Relaxed structures: CaHf3Pd12

One point defect at a time was put into CaHf3Pd12: Hf vacancy (site 1 of 2); Hf vacancy (site 2 of 2). The perfect cell has 32 atoms. Its lattice was held, and the atoms relaxed.

A neutral Hf vacancy (site 1 of 2) in CaHf3Pd12 (P4/mmm), 32-atom cell, relaxed in r2SCAN:
{"group": "I4/mmm", "cell": {"a": 5.661, "c": 32.122}, "sites": [["Ca", "4e", 0, 0, 0.2495], ["Hf", "2b", 0, 0, 0.5], ["Hf", "4e", 0, 0, 0.1232], ["Hf", "4e", 0, 0, 0.3814], ["Pd", "4c", 0, 0.5, 0], ["Pd", "4d", 0, 0.5, 0.25], ["Pd", "8g", 0, 0.5, 0.1214], ["Pd", "16m", 0.2479, 0.2479, 0.0601], ["Pd", "16m", 0.2488, 0.2488, 0.3182]]}

A neutral Hf vacancy (site 1 of 2) in CaHf3Pd12 (P4/mmm), 32-atom cell, relaxed in PBEsol:
{"group": "I4/mmm", "cell": {"a": 5.62, "c": 31.903}, "sites": [["Ca", "4e", 0, 0, 0.2496], ["Hf", "2b", 0, 0, 0.5], ["Hf", "4e", 0, 0, 0.1232], ["Hf", "4e", 0, 0, 0.3808], ["Pd", "4c", 0, 0.5, 0], ["Pd", "4d", 0, 0.5, 0.25], ["Pd", "8g", 0, 0.5, 0.1215], ["Pd", "16m", 0.2477, 0.2477, 0.06], ["Pd", "16m", 0.249, 0.249, 0.3178]]}

A neutral Hf vacancy (site 2 of 2) in CaHf3Pd12 (P4/mmm), 32-atom cell, relaxed in r2SCAN:
{"group": "I4mm", "cell": {"a": 5.661, "c": 32.122}, "sites": [["Ca", "2a", 0, 0, 0.0009], ["Ca", "2a", 0, 0, 0.5037], ["Hf", "2a", 0, 0, 0.2489], ["Hf", "2a", 0, 0, 0.3738], ["Hf", "2a", 0, 0, 0.6255], ["Hf", "2a", 0, 0, 0.7449], ["Hf", "2a", 0, 0, 0.8744], ["Pd", "4b", 0, 0.5, 0.0002], ["Pd", "4b", 0, 0.5, 0.1279], ["Pd", "4b", 0, 0.5, 0.2495], ["Pd", "4b", 0, 0.5, 0.3722], ["Pd", "8c", 0.2459, 0.2459, 0.0692], ["Pd", "8c", 0.2479, 0.2479, 0.1878], ["Pd", "8c", 0.2494, 0.2494, 0.8108], ["Pd", "8c", 0.2495, 0.2495, 0.4331]]}

A neutral Hf vacancy (site 2 of 2) in CaHf3Pd12 (P4/mmm), 32-atom cell, relaxed in PBEsol:
{"group": "I4mm", "cell": {"a": 5.62, "c": 31.903}, "sites": [["Ca", "2a", 0, 0, 0.001], ["Ca", "2a", 0, 0, 0.5036], ["Hf", "2a", 0, 0, 0.2488], ["Hf", "2a", 0, 0, 0.3741], ["Hf", "2a", 0, 0, 0.6254], ["Hf", "2a", 0, 0, 0.7453], ["Hf", "2a", 0, 0, 0.8746], ["Pd", "4b", 0, 0.5, 0.0005], ["Pd", "4b", 0, 0.5, 0.1276], ["Pd", "4b", 0, 0.5, 0.2493], ["Pd", "4b", 0, 0.5, 0.3724], ["Pd", "8c", 0.2458, 0.2458, 0.0689], ["Pd", "8c", 0.2479, 0.2479, 0.1874], ["Pd", "8c", 0.2495, 0.2495, 0.8108], ["Pd", "8c", 0.2496, 0.2496, 0.4336]]}
